Relaxed structures from a DFT study of a Si vacancy near the interface of SiO2 on 4H-SiC(11-20)

They can include metastable forms and reference structures, such as a clean host or a free molecule. Learned potentials proposed many of the starting structures, and made any amorphous part.

A periodic cell (C80H4O57Si105, charge +1, net moment 1 μB), relaxed in r2SCAN:
246
Lattice="10.6618 0 0 0 10.0772 0 0.455 0.5969 26.1351" pbc="T T T"
C 8.114 2.12 0.509
Si 2.81 0.17 0.597
C 2.832 2.086 0.571
C 4.56 7.086 0.641
Si 6.344 7.642 0.596
C 6.418 9.536 0.576
Si 8.127 0.218 0.693
Si 6.34 2.731 0.749
Si 4.577 5.193 0.707
C 10.08 7.228 0.73
C 1.099 9.524 0.741
Si 1.027 2.642 0.754
C 0.936 4.537 0.768
C 6.34 4.601 0.803
Si 9.922 5.362 0.773
Si 1.198 7.68 0.868
C 7.384 7.066 2.018
Si 5.446 0.15 2.115
Si 9.029 2.735 2.12
Si 0.139 0.181 2.211
C 5.469 2.05 2.245
Si 3.699 2.669 2.171
C 3.688 4.548 2.228
Si 3.746 7.744 2.213
Si 9.075 7.79 2.22
C 3.676 9.632 2.177
C 9.028 9.67 2.214
C 0.13 2.062 2.252
C 9.03 4.623 2.261
Si 1.915 5.164 2.279
Si 7.246 5.237 2.298
C 1.996 7.038 2.367
Si 2.807 0.171 3.739
Si 8.153 0.191 3.744
C 2.799 2.061 3.734
C 8.142 2.098 3.712
C 6.354 9.786 3.698
Si 1.017 2.685 3.787
Si 6.354 2.683 3.775
C 1.02 4.566 3.814
C 6.348 4.598 3.81
Si 4.564 5.187 3.78
Si 9.91 5.215 3.798
C 4.407 7.043 3.777
C 9.923 7.119 3.776
Si 1.046 7.725 3.82
C 1.034 9.613 3.758
Si 0.141 0.172 5.304
Si 5.457 0.154 5.288
C 0.135 2.06 5.322
C 5.465 2.062 5.313
Si 3.682 2.678 5.292
Si 9.023 2.691 5.289
C 3.683 4.563 5.324
C 9.024 4.573 5.327
Si 1.911 5.203 5.339
Si 7.243 5.195 5.343
Si 3.689 7.74 5.332
Si 9.037 7.751 5.3
C 3.684 9.619 5.296
C 9.019 9.632 5.295
C 1.909 7.1 5.359
C 7.346 7.041 5.493
Si 2.794 0.171 6.842
Si 8.127 0.173 6.838
C 2.793 2.062 6.838
C 8.126 2.066 6.836
C 6.346 9.621 6.836
Si 1.016 2.688 6.863
Si 6.346 2.68 6.858
C 1.019 4.575 6.875
C 6.346 4.564 6.874
Si 4.575 5.201 6.857
Si 9.906 5.21 6.86
C 4.576 7.099 6.854
C 9.914 7.108 6.86
Si 1.025 7.732 6.879
Si 6.338 7.742 6.861
C 1.018 9.618 6.854
C 5.454 2.061 8.4
C 10.784 2.067 8.409
Si 3.676 2.686 8.379
Si 9.01 2.691 8.385
C 3.685 4.574 8.397
C 9.015 4.58 8.396
Si 1.91 5.207 8.408
Si 7.24 5.208 8.399
C 1.913 7.104 8.41
C 7.242 7.103 8.4
Si 3.687 7.726 8.388
Si 9.017 7.731 8.391
C 3.68 9.613 8.384
C 9.009 9.619 8.383
Si 5.454 10.247 8.384
Si 10.786 10.251 8.393
C 2.78 2.059 9.91
C 8.115 2.066 9.93
Si 6.34 2.688 9.939
C 6.353 4.575 9.943
Si 4.578 5.205 9.932
Si 9.911 5.211 9.927
C 4.584 7.098 9.913
C 9.915 7.105 9.928
Si 1.025 7.732 9.94
Si 6.356 7.729 9.93
C 1.007 9.623 9.939
C 6.341 9.617 9.927
Si 2.785 10.243 9.924
Si 8.119 10.248 9.922
Si 1.006 2.692 9.953
C 1.023 4.578 9.951
Si 3.66 2.683 11.436
Si 3.696 7.714 11.441
C 5.436 2.065 11.489
C 10.767 2.082 11.521
Si 8.995 2.694 11.467
C 3.69 4.564 11.471
C 9.029 4.58 11.465
Si 1.922 5.213 11.485
Si 7.253 5.208 11.47
C 1.923 7.106 11.471
C 7.275 7.103 11.456
Si 9.046 7.736 11.468
C 3.672 9.604 11.466
C 9.002 9.623 11.462
Si 5.437 10.249 11.464
Si 10.778 10.259 11.483
C 2.732 2.037 12.924
C 4.644 7.04 12.915
C 8.072 2.046 13.01
Si 6.323 2.692 13.026
C 6.37 4.568 13.031
Si 4.592 5.162 13.012
Si 9.945 5.234 12.982
C 9.948 7.117 13.015
Si 1.068 7.748 13.022
Si 6.382 7.735 12.968
C 0.994 9.623 13.021
C 6.303 9.627 12.999
Si 2.76 10.235 12.998
Si 8.083 10.225 12.999
Si 1.007 2.731 13.072
C 1.077 4.626 13.061
Si 3.543 2.609 14.446
Si 3.861 7.676 14.42
Si 8.967 2.735 14.458
C 9.034 4.613 14.491
Si 7.287 5.297 14.51
C 2.074 7.217 14.545
C 7.257 7.156 14.516
Si 9.018 7.702 14.545
C 3.712 9.533 14.503
C 8.983 9.559 14.482
Si 10.694 10.22 14.527
C 5.35 2.031 14.604
C 10.714 2.039 14.598
C 3.72 4.501 14.601
Si 1.984 5.333 14.612
Si 5.466 10.206 14.597
H 8.495 9.938 15.387
H 2.868 2.085 15.65
O 0.958 5.061 15.841
O 4.757 7.257 15.755
O 3.058 9.489 15.815
O 5.485 2.688 15.87
O 6.433 4.988 15.871
Si 10.011 5.315 15.936
O 9.7 6.926 15.867
O 0.56 9.474 15.88
O 6.201 9.456 15.856
O 8.442 2.34 15.976
O 0.329 2.436 16
Si 4.973 4.299 16.005
Si 6.299 7.807 15.998
Si 1.778 8.412 15.982
Si 9.675 2.802 16.962
O 9.594 4.423 17.233
O 4.338 4.598 17.436
O 6.95 7.466 17.441
O 1.661 7.599 17.356
O 9.675 2.051 18.352
Si 7.177 8.118 18.928
Si 4.552 4.267 19.003
Si 1.742 7.79 18.96
O 8.623 8.863 18.968
O 5.868 9.057 19.133
O 3.325 8.022 19.206
O 4.009 2.795 19.286
O 6.124 4.318 19.344
O 0.647 8.924 19.35
O 3.708 10.418 19.622
O 1.404 6.473 19.846
Si 4.42 9.015 19.849
Si 9.31 2.1 19.926
O 3.746 5.309 19.906
Si 9.848 9.2 20.002
Si 3.3 1.732 20.247
O 1.71 1.991 20.243
O 7.756 2.437 20.155
O 7.202 7.081 20.156
O 9.687 0.649 20.477
Si 6.876 3.691 20.64
O 10.164 3.199 20.738
Si 2.466 5.698 20.808
Si 0.99 2.972 21.307
O 7.752 4.853 21.321
O 1.743 4.396 21.411
O 9.746 8.379 21.38
O 4.62 8.632 21.404
Si 7.19 6.336 21.593
O 5.79 3.259 21.733
O 3.715 1.775 21.805
O 3.029 6.607 22.029
O 5.671 6.339 22.169
Si 4.428 7.355 22.378
Si 5.005 2.209 22.654
O 8.132 6.984 22.735
O 1.011 2.289 22.787
Si 9.007 8.338 22.809
O 5.927 0.933 22.948
O 8.014 9.572 23.114
Si 7.214 0.666 23.886
O 8.11 2.024 23.907
O 4.434 7.895 23.898
O 4.553 2.894 24.035
O 10.058 3.792 24.05
O 10.152 8.27 23.96
Si 0.868 3.132 24.155
O 2.235 4.018 24.332
O 7.597 4.555 24.424
Si 8.658 3.306 24.728
Si 3.651 3.669 25.108
O 6.487 10.49 25.345
O 7.411 7.416 25.39
Si 3.976 8.357 25.358
Si 10.322 8.977 25.392
O 4.324 5.1 25.522
Si 7.763 5.801 25.48
O 0.986 9.958 25.517
O 3.887 9.996 25.467
O 9.164 10.105 25.52
O 0.767 2.451 25.629
H 6.023 2.874 25.728
O 9.372 5.677 25.674
O 2.492 7.745 25.69
H 1.918 5.532 26.033

A periodic cell (C80H4O57Si105, charge -1, net moment 1 μB), relaxed in r2SCAN:
246
Lattice="10.6618 0 0 0 10.0772 0 0.455 0.5969 26.1351" pbc="T T T"
C 8.11 2.122 0.516
Si 2.814 0.162 0.614
C 2.827 2.083 0.578
C 6.42 9.53 0.594
Si 8.123 0.214 0.707
Si 4.581 5.196 0.723
C 4.564 7.084 0.653
C 10.082 7.232 0.734
Si 6.368 7.629 0.659
C 1.101 9.521 0.746
Si 1.024 2.643 0.771
Si 6.334 2.738 0.765
C 0.93 4.537 0.775
C 6.337 4.602 0.817
Si 9.914 5.371 0.79
Si 1.194 7.675 0.877
Si 5.459 0.143 2.143
Si 9.027 2.74 2.136
C 7.354 7.081 2.081
Si 0.134 0.172 2.216
C 5.462 2.048 2.243
Si 3.704 2.67 2.179
C 3.684 4.545 2.234
Si 3.749 7.728 2.236
Si 9.026 7.773 2.227
C 3.681 9.624 2.186
C 9.029 9.666 2.214
C 0.129 2.058 2.259
C 9.029 4.622 2.27
Si 1.917 5.167 2.286
Si 7.248 5.278 2.312
C 1.994 7.038 2.365
Si 2.809 0.163 3.743
Si 8.131 0.182 3.741
C 2.8 2.055 3.738
C 8.147 2.094 3.715
C 6.358 9.773 3.702
Si 1.019 2.681 3.791
Si 6.355 2.676 3.775
C 1.021 4.563 3.818
C 6.349 4.578 3.81
Si 4.576 5.184 3.785
Si 9.909 5.215 3.8
C 4.422 7.028 3.79
C 9.924 7.115 3.775
Si 1.04 7.716 3.819
C 1.034 9.607 3.761
Si 5.47 0.143 5.268
Si 0.135 0.163 5.301
C 0.135 2.053 5.325
C 5.462 2.055 5.319
Si 3.688 2.673 5.294
Si 9.022 2.689 5.282
C 3.684 4.555 5.327
C 9.024 4.568 5.329
Si 1.915 5.2 5.338
Si 7.241 5.201 5.331
Si 3.692 7.726 5.326
Si 9.017 7.735 5.29
C 3.687 9.61 5.297
C 9.017 9.624 5.293
C 1.91 7.097 5.362
C 7.332 7.035 5.463
Si 2.798 0.162 6.835
Si 8.125 0.165 6.828
C 2.793 2.054 6.84
C 8.126 2.06 6.835
Si 6.347 7.728 6.838
C 6.348 9.612 6.834
Si 1.017 2.682 6.86
Si 6.346 2.677 6.851
C 1.02 4.57 6.875
C 6.348 4.56 6.872
Si 4.579 5.196 6.852
Si 9.905 5.209 6.853
C 4.577 7.093 6.857
C 9.915 7.106 6.857
Si 1.022 7.724 6.873
C 1.019 9.612 6.854
C 5.456 2.055 8.4
C 10.785 2.061 8.409
Si 3.679 2.679 8.375
Si 9.009 2.686 8.378
C 3.687 4.568 8.398
C 9.017 4.575 8.394
Si 1.912 5.202 8.403
Si 7.24 5.206 8.391
C 1.916 7.098 8.41
C 7.24 7.101 8.399
Si 3.691 7.718 8.382
Si 9.016 7.723 8.381
C 3.682 9.607 8.383
C 9.01 9.614 8.381
Si 5.459 10.239 8.373
Si 10.786 10.244 8.387
C 2.784 2.053 9.911
C 8.117 2.061 9.927
Si 1.009 2.685 9.95
Si 6.34 2.682 9.937
C 1.024 4.573 9.95
C 6.356 4.571 9.941
Si 4.58 5.198 9.928
Si 9.91 5.205 9.921
C 4.586 7.092 9.913
C 9.916 7.101 9.926
Si 1.026 7.725 9.934
Si 6.36 7.723 9.922
C 1.008 9.617 9.937
C 6.341 9.613 9.925
Si 2.788 10.237 9.918
Si 8.119 10.242 9.915
Si 3.663 2.675 11.439
Si 3.699 7.708 11.435
C 5.44 2.062 11.489
C 10.769 2.076 11.519
Si 8.998 2.688 11.462
C 3.691 4.558 11.47
C 9.03 4.576 11.462
Si 1.924 5.205 11.481
Si 7.252 5.203 11.467
C 1.923 7.1 11.47
C 7.275 7.1 11.455
Si 9.045 7.731 11.46
C 3.673 9.599 11.464
C 9.002 9.618 11.459
Si 5.439 10.248 11.458
Si 10.778 10.254 11.476
C 2.731 2.031 12.924
C 4.644 7.032 12.912
C 8.079 2.044 13.001
Si 6.325 2.684 13.043
C 6.373 4.567 13.028
Si 4.592 5.155 13.01
Si 9.944 5.227 12.974
C 9.948 7.11 13.011
Si 1.068 7.74 13.017
Si 6.379 7.735 12.96
C 0.994 9.616 13.019
C 6.3 9.626 12.996
Si 2.76 10.228 12.995
Si 8.079 10.224 12.99
Si 1.013 2.721 13.067
C 1.076 4.618 13.059
Si 3.561 2.59 14.447
Si 8.968 2.728 14.447
Si 3.853 7.676 14.409
C 9.031 4.608 14.487
Si 7.28 5.297 14.504
C 2.069 7.203 14.542
C 7.257 7.158 14.51
Si 9.016 7.699 14.533
C 3.716 9.518 14.49
C 8.982 9.555 14.475
Si 10.692 10.214 14.519
C 5.35 2.036 14.574
C 10.712 2.033 14.595
C 3.719 4.494 14.599
Si 1.986 5.322 14.607
Si 5.444 10.218 14.587
H 8.49 9.932 15.379
H 2.865 2.078 15.643
O 4.754 7.26 15.748
O 0.955 5.051 15.838
O 3.053 9.474 15.819
O 6.194 9.464 15.847
O 5.465 2.69 15.89
O 6.43 5.004 15.87
Si 10.009 5.311 15.922
O 9.696 6.922 15.862
O 0.554 9.463 15.875
O 8.439 2.338 15.971
O 0.327 2.426 16.006
Si 4.981 4.282 15.998
Si 6.293 7.816 15.98
Si 1.777 8.402 15.968
Si 9.671 2.802 16.951
O 9.591 4.423 17.228
O 4.349 4.617 17.433
O 6.946 7.482 17.433
O 1.651 7.598 17.354
O 9.663 2.062 18.351
Si 7.174 8.121 18.919
Si 4.554 4.287 18.994
Si 1.736 7.799 18.952
O 8.618 8.873 18.976
O 5.869 9.06 19.141
O 3.314 8.054 19.202
O 3.975 2.833 19.301
O 6.125 4.309 19.347
O 0.638 8.929 19.349
O 3.738 10.446 19.617
O 1.411 6.482 19.846
Si 9.313 2.113 19.926
O 3.768 5.349 19.897
Si 4.419 9.03 19.852
Si 9.844 9.21 20.009
O 7.201 7.076 20.142
O 7.762 2.446 20.171
Si 3.302 1.746 20.259
O 1.707 1.971 20.261
O 9.692 0.662 20.474
O 10.176 3.212 20.73
Si 6.872 3.696 20.651
Si 2.481 5.71 20.801
Si 0.996 2.975 21.314
O 7.746 4.864 21.323
O 1.77 4.391 21.383
O 9.749 8.396 21.388
O 4.605 8.644 21.406
Si 7.187 6.35 21.591
O 5.784 3.266 21.739
O 3.722 1.778 21.813
O 3.028 6.615 22.03
O 5.666 6.357 22.158
Si 4.424 7.371 22.392
Si 5.008 2.215 22.674
O 8.13 7.005 22.719
O 1.011 2.306 22.793
Si 9.005 8.358 22.823
O 5.934 0.943 22.96
O 8.013 9.594 23.104
Si 7.221 0.678 23.913
O 8.106 2.044 23.91
O 4.43 7.907 23.904
O 4.544 2.908 24.039
O 10.052 3.796 24.05
O 10.149 8.285 23.965
Si 0.863 3.145 24.173
O 2.236 4.023 24.33
O 7.599 4.573 24.432
Si 8.652 3.321 24.753
Si 3.647 3.674 25.13
O 7.393 7.419 25.391
Si 3.987 8.357 25.385
Si 10.316 8.98 25.415
O 6.492 10.492 25.356
O 4.322 5.104 25.529
Si 7.756 5.814 25.508
O 0.978 9.966 25.52
O 3.892 9.998 25.473
O 9.157 10.115 25.514
O 0.764 2.459 25.636
H 6.027 2.885 25.733
O 9.369 5.675 25.684
O 2.495 7.752 25.689
H 1.915 5.534 26.044

A periodic cell (C80H4O57Si105, net moment 2 μB), relaxed in r2SCAN:
246
Lattice="10.6618 0 0 0 10.0772 0 0.455 0.5969 26.1351" pbc="T T T"
C 8.111 2.118 0.512
Si 2.808 0.168 0.606
C 2.83 2.086 0.575
C 4.559 7.086 0.641
Si 6.343 7.638 0.602
C 6.417 9.533 0.586
Si 8.124 0.215 0.7
Si 4.578 5.194 0.712
C 10.078 7.227 0.733
C 1.096 9.522 0.745
Si 1.026 2.642 0.762
Si 6.336 2.73 0.751
C 0.938 4.538 0.772
C 6.338 4.597 0.801
Si 9.923 5.36 0.779
Si 1.197 7.679 0.878
C 7.382 7.048 2.014
Si 5.444 0.158 2.128
Si 9.029 2.733 2.128
Si 0.136 0.178 2.216
C 5.465 2.057 2.242
Si 3.7 2.674 2.176
C 3.69 4.554 2.232
Si 3.753 7.742 2.223
Si 9.07 7.786 2.227
C 3.676 9.632 2.18
C 9.023 9.666 2.218
C 0.129 2.06 2.255
C 9.034 4.618 2.262
Si 1.919 5.168 2.284
Si 7.249 5.227 2.299
C 2.003 7.041 2.369
Si 2.807 0.172 3.744
Si 8.142 0.194 3.75
C 2.8 2.063 3.736
C 8.145 2.098 3.714
C 6.344 9.814 3.703
Si 1.018 2.684 3.791
Si 6.356 2.679 3.778
C 1.022 4.567 3.815
C 6.355 4.589 3.811
Si 4.581 5.191 3.783
Si 9.912 5.213 3.802
C 4.462 7.055 3.78
C 9.924 7.117 3.777
Si 1.048 7.723 3.822
C 1.034 9.612 3.759
Si 0.138 0.169 5.307
Si 5.458 0.165 5.288
C 0.135 2.058 5.324
C 5.463 2.07 5.319
Si 3.684 2.683 5.296
Si 9.024 2.691 5.291
C 3.688 4.569 5.322
C 9.026 4.571 5.328
Si 1.916 5.205 5.34
Si 7.244 5.191 5.347
Si 3.704 7.741 5.332
Si 9.029 7.744 5.3
C 3.685 9.62 5.296
C 9.015 9.629 5.294
C 1.92 7.102 5.356
C 7.335 7.031 5.484
Si 2.795 0.171 6.843
Si 8.125 0.171 6.838
C 2.794 2.062 6.838
C 8.126 2.065 6.836
C 6.346 9.619 6.833
Si 1.017 2.687 6.865
Si 6.346 2.682 6.862
C 1.022 4.575 6.874
C 6.347 4.562 6.876
Si 4.578 5.202 6.859
Si 9.908 5.21 6.861
C 4.578 7.099 6.857
C 9.915 7.107 6.856
Si 1.027 7.73 6.877
Si 6.342 7.736 6.861
C 1.018 9.617 6.853
C 5.455 2.06 8.401
C 10.786 2.066 8.408
Si 3.679 2.685 8.382
Si 9.01 2.69 8.387
C 3.687 4.574 8.397
C 9.018 4.579 8.394
Si 1.912 5.206 8.41
Si 7.241 5.208 8.402
C 1.913 7.103 8.409
C 7.242 7.104 8.402
Si 3.688 7.724 8.39
Si 9.018 7.729 8.391
C 3.68 9.613 8.383
C 9.009 9.618 8.382
Si 5.456 10.245 8.384
Si 10.786 10.249 8.394
C 2.784 2.058 9.911
C 8.116 2.065 9.928
Si 6.34 2.686 9.946
C 1.024 4.577 9.95
C 6.356 4.575 9.943
Si 4.58 5.203 9.935
Si 9.911 5.209 9.928
C 4.584 7.097 9.913
C 9.916 7.104 9.927
Si 1.025 7.73 9.941
Si 6.358 7.728 9.931
C 1.007 9.622 9.938
C 6.34 9.617 9.926
Si 2.786 10.243 9.925
Si 8.118 10.247 9.923
Si 1.009 2.689 9.956
Si 3.663 2.68 11.445
Si 3.697 7.713 11.441
C 5.44 2.067 11.491
C 10.768 2.08 11.519
Si 8.998 2.691 11.469
C 3.691 4.562 11.471
C 9.029 4.579 11.463
Si 1.924 5.21 11.487
Si 7.251 5.207 11.474
C 1.922 7.104 11.47
C 7.274 7.104 11.456
Si 9.044 7.735 11.468
C 3.672 9.603 11.465
C 9.001 9.622 11.461
Si 5.437 10.252 11.465
Si 10.777 10.258 11.483
C 2.731 2.035 12.925
C 4.643 7.036 12.913
C 8.079 2.048 13.002
Si 6.325 2.688 13.049
C 6.373 4.571 13.03
Si 4.591 5.159 13.016
Si 9.944 5.231 12.98
C 9.947 7.114 13.013
Si 1.067 7.743 13.022
Si 6.378 7.739 12.966
C 0.992 9.62 13.02
C 6.299 9.63 12.999
Si 2.759 10.232 13.001
Si 8.078 10.227 12.996
Si 1.013 2.725 13.073
C 1.075 4.622 13.06
Si 3.851 7.68 14.412
Si 3.561 2.594 14.451
Si 8.967 2.731 14.451
C 9.031 4.611 14.489
Si 7.28 5.3 14.509
C 2.068 7.206 14.543
C 7.256 7.16 14.512
Si 9.015 7.703 14.539
C 3.715 9.522 14.493
C 8.982 9.558 14.478
Si 10.691 10.217 14.524
C 5.35 2.039 14.578
C 10.713 2.036 14.597
C 3.718 4.498 14.601
Si 1.985 5.326 14.611
Si 5.443 10.221 14.593
H 8.489 9.936 15.382
H 2.862 2.08 15.644
O 4.753 7.261 15.749
O 0.954 5.054 15.84
O 3.053 9.477 15.82
O 6.194 9.465 15.849
O 5.462 2.693 15.893
O 6.429 5.006 15.873
Si 10.008 5.313 15.928
O 9.696 6.924 15.865
O 0.553 9.465 15.878
O 8.439 2.339 15.973
O 0.328 2.43 16.007
Si 4.98 4.286 16.001
Si 6.29 7.817 15.984
Si 1.776 8.405 15.971
Si 9.671 2.803 16.954
O 9.591 4.423 17.232
O 4.345 4.621 17.436
O 6.942 7.481 17.436
O 1.653 7.597 17.354
O 9.666 2.058 18.352
Si 7.172 8.124 18.919
Si 4.553 4.277 18.992
Si 1.738 7.791 18.952
O 8.619 8.87 18.973
O 5.867 9.065 19.142
O 3.32 8.029 19.207
O 4.001 2.808 19.286
O 6.123 4.316 19.35
O 0.644 8.924 19.353
O 3.708 10.426 19.621
O 1.405 6.475 19.845
Si 4.415 9.021 19.848
Si 9.309 2.106 19.924
O 3.753 5.315 19.91
Si 9.846 9.206 20.002
O 7.198 7.084 20.149
Si 3.3 1.741 20.244
O 1.709 1.992 20.247
O 7.757 2.439 20.168
O 9.691 0.656 20.477
Si 6.874 3.695 20.645
O 10.165 3.204 20.739
Si 2.469 5.702 20.804
Si 0.99 2.976 21.309
O 7.749 4.86 21.321
O 1.746 4.399 21.408
O 9.745 8.389 21.383
O 4.609 8.64 21.405
Si 7.186 6.344 21.587
O 5.794 3.264 21.745
O 3.718 1.781 21.802
O 3.026 6.611 22.03
O 5.669 6.35 22.166
Si 4.423 7.363 22.38
Si 5.005 2.212 22.66
O 8.129 6.991 22.728
O 1.013 2.295 22.788
Si 9.005 8.344 22.812
O 5.924 0.935 22.955
O 8.008 9.576 23.114
Si 7.212 0.667 23.896
O 8.107 2.025 23.91
O 4.426 7.9 23.899
O 4.545 2.895 24.037
O 10.055 3.789 24.05
O 10.148 8.274 23.962
Si 0.867 3.135 24.16
O 2.234 4.022 24.332
O 7.601 4.557 24.424
Si 8.657 3.305 24.736
Si 3.647 3.67 25.116
O 7.41 7.414 25.389
Si 3.973 8.358 25.366
Si 10.32 8.977 25.4
O 6.485 10.487 25.351
O 4.323 5.101 25.524
Si 7.764 5.8 25.486
O 0.98 9.961 25.519
O 3.883 9.997 25.47
O 9.158 10.104 25.521
O 0.766 2.454 25.632
H 6.024 2.872 25.726
O 9.373 5.675 25.677
O 2.487 7.748 25.692
H 1.921 5.532 26.038

A periodic cell (C80H4O57Si105, charge -2, net moment 2 μB), relaxed in r2SCAN:
246
Lattice="10.6618 0 0 0 10.0772 0 0.455 0.5969 26.1351" pbc="T T T"
C 8.11 2.117 0.514
Si 2.818 0.159 0.622
C 2.829 2.082 0.581
Si 6.384 7.608 0.642
C 6.421 9.519 0.588
Si 8.122 0.205 0.709
Si 4.582 5.194 0.726
C 4.565 7.08 0.653
C 10.097 7.232 0.731
C 1.105 9.521 0.747
Si 1.026 2.646 0.78
Si 6.331 2.732 0.766
C 0.928 4.537 0.776
C 6.331 4.588 0.809
Si 9.906 5.375 0.791
Si 1.201 7.672 0.88
C 7.366 7.066 2.017
Si 5.459 0.134 2.143
Si 9.027 2.742 2.139
Si 0.133 0.168 2.22
C 5.464 2.041 2.246
Si 3.709 2.673 2.185
C 3.686 4.547 2.237
Si 9.003 7.76 2.216
C 3.682 9.619 2.19
C 9.029 9.662 2.213
C 0.13 2.054 2.263
C 9.03 4.616 2.268
Si 1.918 5.17 2.289
Si 7.249 5.296 2.294
Si 3.762 7.718 2.25
C 1.996 7.039 2.368
Si 2.81 0.16 3.747
Si 8.135 0.18 3.745
C 2.8 2.056 3.741
C 8.148 2.093 3.716
C 6.356 9.791 3.71
Si 1.019 2.684 3.794
Si 6.359 2.688 3.776
C 1.02 4.565 3.82
C 6.358 4.578 3.805
Si 4.594 5.202 3.787
Si 9.902 5.22 3.799
C 4.452 7.038 3.797
C 9.912 7.117 3.776
Si 1.03 7.712 3.821
C 1.034 9.607 3.765
Si 5.472 0.146 5.276
Si 0.13 0.161 5.303
C 0.133 2.055 5.328
C 5.463 2.06 5.322
Si 3.692 2.681 5.294
Si 9.019 2.7 5.281
C 3.686 4.561 5.328
C 9.018 4.575 5.328
Si 1.918 5.207 5.337
Si 7.233 5.252 5.328
Si 3.708 7.721 5.319
Si 8.971 7.721 5.294
C 3.689 9.611 5.301
C 9.016 9.623 5.297
C 1.911 7.101 5.365
C 7.301 7.056 5.448
Si 2.798 0.164 6.833
Si 8.122 0.167 6.825
C 2.793 2.058 6.843
C 8.125 2.066 6.838
Si 6.345 2.689 6.848
Si 9.9 5.221 6.846
Si 6.367 7.714 6.82
C 6.349 9.614 6.842
Si 1.017 2.687 6.857
C 1.019 4.574 6.877
C 6.345 4.565 6.874
Si 4.581 5.204 6.85
C 4.578 7.096 6.866
C 9.92 7.113 6.862
Si 1.019 7.725 6.872
C 1.02 9.616 6.858
C 5.455 2.058 8.404
C 10.783 2.065 8.411
Si 3.68 2.684 8.373
Si 9.006 2.694 8.374
C 3.684 4.571 8.402
C 9.014 4.581 8.395
Si 1.911 5.207 8.4
Si 7.236 5.219 8.384
C 1.918 7.103 8.416
C 7.235 7.109 8.421
Si 3.694 7.719 8.379
Si 9.01 7.724 8.376
C 3.682 9.61 8.388
C 9.008 9.618 8.384
Si 5.461 10.241 8.371
Si 10.784 10.247 8.384
C 2.782 2.056 9.914
C 8.115 2.065 9.93
Si 1.007 2.689 9.946
Si 6.338 2.688 9.934
C 6.355 4.575 9.945
Si 4.58 5.203 9.926
Si 9.907 5.21 9.916
C 4.585 7.096 9.921
C 9.915 7.105 9.931
Si 1.024 7.727 9.931
Si 6.361 7.727 9.926
C 1.007 9.621 9.941
C 6.34 9.618 9.932
Si 2.787 10.24 9.915
Si 8.117 10.245 9.911
C 1.022 4.576 9.952
Si 3.661 2.679 11.437
Si 3.698 7.711 11.435
C 5.437 2.066 11.493
C 10.766 2.08 11.521
Si 8.995 2.691 11.459
C 3.689 4.561 11.473
C 9.028 4.579 11.464
Si 1.922 5.209 11.478
Si 7.249 5.208 11.465
C 1.922 7.103 11.474
C 7.274 7.104 11.468
Si 9.043 7.734 11.459
C 3.671 9.602 11.467
C 9 9.622 11.463
Si 5.438 10.251 11.457
Si 10.776 10.257 11.474
C 2.728 2.034 12.927
C 4.642 7.035 12.917
C 8.076 2.047 13.004
Si 6.322 2.688 13.042
C 6.371 4.57 13.033
Si 4.59 5.158 13.008
Si 9.941 5.231 12.972
C 9.947 7.114 13.016
Si 1.066 7.742 13.015
Si 6.378 7.738 12.963
C 0.992 9.619 13.022
C 6.298 9.63 13.001
Si 2.759 10.231 12.994
Si 8.078 10.226 12.989
Si 1.01 2.724 13.065
C 1.073 4.621 13.061
Si 3.559 2.594 14.445
Si 8.964 2.732 14.446
Si 3.851 7.679 14.41
C 9.028 4.612 14.489
Si 7.276 5.301 14.505
C 2.068 7.206 14.545
C 7.254 7.162 14.518
Si 9.014 7.703 14.534
C 3.714 9.521 14.492
C 8.98 9.558 14.477
Si 10.69 10.216 14.518
C 5.347 2.04 14.576
C 10.709 2.036 14.596
C 3.716 4.497 14.602
Si 1.982 5.324 14.605
Si 5.442 10.222 14.585
H 8.488 9.936 15.38
H 2.866 2.083 15.645
O 0.953 5.056 15.84
O 4.752 7.267 15.755
O 3.05 9.479 15.821
O 5.464 2.694 15.893
O 6.427 5.008 15.874
Si 10.007 5.315 15.92
O 9.694 6.926 15.867
O 0.552 9.467 15.878
O 6.19 9.47 15.851
O 8.437 2.343 15.973
O 0.325 2.43 16.009
Si 4.978 4.285 15.996
Si 6.29 7.823 15.981
Si 1.775 8.406 15.966
Si 9.669 2.808 16.95
O 9.591 4.429 17.23
O 4.346 4.616 17.434
O 6.945 7.493 17.436
O 1.653 7.602 17.354
O 9.659 2.07 18.352
Si 7.176 8.129 18.922
Si 4.556 4.281 18.993
Si 1.742 7.8 18.951
O 8.622 8.877 18.981
O 5.872 9.072 19.146
O 3.323 8.049 19.2
O 3.982 2.824 19.298
O 6.128 4.303 19.341
O 0.645 8.931 19.349
O 3.723 10.441 19.613
O 1.417 6.483 19.843
Si 9.315 2.119 19.928
O 3.768 5.34 19.898
Si 4.42 9.032 19.854
Si 9.851 9.213 20.013
O 7.199 7.076 20.135
O 7.763 2.446 20.177
Si 3.304 1.744 20.262
O 1.711 1.982 20.264
O 9.7 0.668 20.47
O 10.179 3.218 20.729
Si 6.869 3.697 20.654
Si 2.485 5.711 20.804
Si 0.997 2.979 21.323
O 7.745 4.866 21.314
O 1.767 4.398 21.385
O 9.764 8.403 21.391
O 4.605 8.649 21.406
Si 7.191 6.354 21.59
O 5.774 3.273 21.734
O 3.732 1.769 21.811
O 3.035 6.621 22.024
O 5.671 6.366 22.154
Si 4.428 7.378 22.401
Si 5.014 2.215 22.68
O 8.149 7.005 22.699
O 1.012 2.307 22.795
Si 9.015 8.361 22.829
O 5.953 0.952 22.95
O 8.018 9.596 23.091
Si 7.236 0.681 23.916
O 8.124 2.044 23.901
O 4.428 7.917 23.904
O 4.54 2.905 24.038
O 10.057 3.797 24.049
O 10.159 8.29 23.964
Si 0.866 3.146 24.182
O 2.242 4.018 24.324
O 7.603 4.567 24.424
Si 8.657 3.322 24.761
Si 3.648 3.672 25.14
O 7.341 7.399 25.324
O 6.498 10.499 25.348
Si 3.994 8.356 25.398
Si 10.324 8.978 25.425
O 4.318 5.104 25.526
Si 7.744 5.814 25.506
O 0.977 9.976 25.521
O 3.898 10 25.476
O 9.155 10.108 25.509
O 0.767 2.46 25.64
H 6.027 2.867 25.736
O 9.361 5.681 25.681
O 2.498 7.756 25.683
H 1.917 5.533 26.046
